Relaxed structures: MgIn2SnAs4

The Mg and In atoms of MgIn2SnAs4 were arranged in different patterns on the sites that they share. All patterns used one cell of 16 atoms with 6 of these sites, and the atoms and the lattice relaxed.

MgIn2SnAs4 (Fmm2), relaxed in HSE06 (VASP):
{"group": "Fmm2", "cell": {"a": 8.618, "b": 8.62, "c": 12.056}, "sites": [["As", "8c", 0, 0.2499, 0.377], ["As", "8d", 0.2499, 0, 0.623], ["In", "8b", 0.25, 0.25, 0.25], ["Mg", "4a", 0, 0, 0], ["Sn", "4a", 0, 0, 0.5]]}

MgIn2SnAs4 (Fmm2), relaxed in PBEsol (VASP):
{"group": "Fmm2", "cell": {"a": 8.608, "b": 8.615, "c": 12.031}, "sites": [["As", "8c", 0, 0.2493, 0.8768], ["As", "8d", 0.2492, 0, 0.1233], ["In", "8b", 0.25, 0.25, 0.25], ["Mg", "4a", 0, 0, 0.9999], ["Sn", "4a", 0, 0, 0.5]]}

MgIn2SnAs4 (Fmm2), relaxed in r2SCAN (VASP):
{"group": "Fmm2", "cell": {"a": 8.623, "b": 8.629, "c": 12.063}, "sites": [["As", "8c", 0, 0.2494, 0.8772], ["As", "8d", 0.2492, 0, 0.1229], ["In", "8b", 0.25, 0.25, 0.25], ["Mg", "4a", 0, 0, 0.9999], ["Sn", "4a", 0, 0, 0.5001]]}

MgIn2SnAs4 (C2), relaxed in HSE06 (VASP):
{"group": "C2", "cell": {"a": 8.576, "b": 12.155, "c": 6.064, "beta": 134.99}, "sites": [["As", "4c", 0.2446, 0.3735, 0.9944], ["As", "4c", 0.2499, 0.1265, 0.5053], ["In", "2a", 0, 0, 0], ["In", "2b", 0, 0.75, 0.5], ["Mg", "2b", 0, 0.25, 0.5], ["Sn", "2a", 0, 0.5, 0]]}

MgIn2SnAs4 (C2), relaxed in PBEsol (VASP):
{"group": "C2", "cell": {"a": 8.572, "b": 12.129, "c": 6.064, "beta": 134.97}, "sites": [["As", "4c", 0.2453, 0.373, 0.4963], ["As", "4c", 0.2492, 0.1271, 0.9946], ["In", "2a", 0, 0, 0], ["In", "2b", 0, 0.75, 0.5], ["Mg", "2b", 0, 0.2498, 0.5], ["Sn", "2a", 0, 0.4999, 0]]}

MgIn2SnAs4 (C2), relaxed in r2SCAN (VASP):
{"group": "C2", "cell": {"a": 8.586, "b": 12.153, "c": 6.073, "beta": 134.98}, "sites": [["As", "4c", 0.2443, 0.3731, 0.4952], ["As", "4c", 0.2493, 0.1269, 0.9937], ["In", "2a", 0, 0, 0], ["In", "2b", 0, 0.7501, 0.5], ["Mg", "2b", 0, 0.2499, 0.5], ["Sn", "2a", 0, 0.5, 0]]}

MgIn2SnAs4 (P1), relaxed in PBEsol (VASP):
16
Lattice="-3.0394 3.0385 6.0326 3.0391 -3.0397 6.0331 6.0892 6.0887 -0.0008" pbc="T T T"
In -0.041 3.057 3.087
As 1.521 1.461 4.5
As 4.592 4.56 4.501
Mg -2.979 3.034 6.038
In 2.998 3.053 6.023
Sn -0.02 0.023 6.088
As 1.55 -1.528 7.522
As 4.57 1.496 7.537
As -1.51 1.545 7.557
As 1.465 4.557 7.564
Mg 0.013 2.996 9.05
In 6.072 3.086 9.044
In 3.08 6.058 8.976
As 1.496 1.561 10.577
As 4.58 4.611 10.579
Sn 3.069 3.03 12.008

MgIn2SnAs4 (P1), relaxed in r2SCAN (VASP):
16
Lattice="-3.0435 3.0429 6.0515 3.0439 -3.0439 6.0522 6.091 6.0903 -0.0003" pbc="T T T"
In -0.045 3.057 3.095
As 1.522 1.459 4.514
As 4.596 4.566 4.521
In 2.997 3.053 6.045
Sn -0.018 0.028 6.108
Mg -2.985 3.037 6.057
As 1.549 -1.529 7.538
As 4.577 1.493 7.558
As -1.507 1.552 7.574
As 1.462 4.563 7.588
In 3.086 6.066 9.006
Mg 0.013 2.997 9.08
In 6.077 3.087 9.074
As 1.493 1.559 10.61
As 4.579 4.606 10.618
Sn 3.066 3.023 12.046

MgIn2SnAs4 (Aem2), relaxed in PBEsol (VASP):
{"group": "Aem2", "cell": {"a": 8.578, "b": 8.571, "c": 12.146}, "sites": [["As", "4c", 0.0052, 0.25, 0.1233], ["As", "4c", 0.4985, 0.25, 0.623], ["As", "8d", 0.2437, 0.0021, 0.377], ["In", "4b", 0.5, 0, 0.4937], ["In", "4c", 0.2436, 0.25, 0.7498], ["Mg", "4a", 0, 0, 0.0067], ["Sn", "4c", 0.2496, 0.25, 0.2495]]}

MgIn2SnAs4 (Aem2), relaxed in r2SCAN (VASP):
{"group": "Aem2", "cell": {"a": 8.587, "b": 8.59, "c": 12.162}, "sites": [["As", "4c", 0.0054, 0.25, 0.1227], ["As", "4c", 0.4994, 0.25, 0.6236], ["As", "8d", 0.2436, 0.0026, 0.3769], ["In", "4b", 0.5, 0, 0.494], ["In", "4c", 0.243, 0.25, 0.7498], ["Mg", "4a", 0, 0, 0.0066], ["Sn", "4c", 0.2483, 0.25, 0.2496]]}
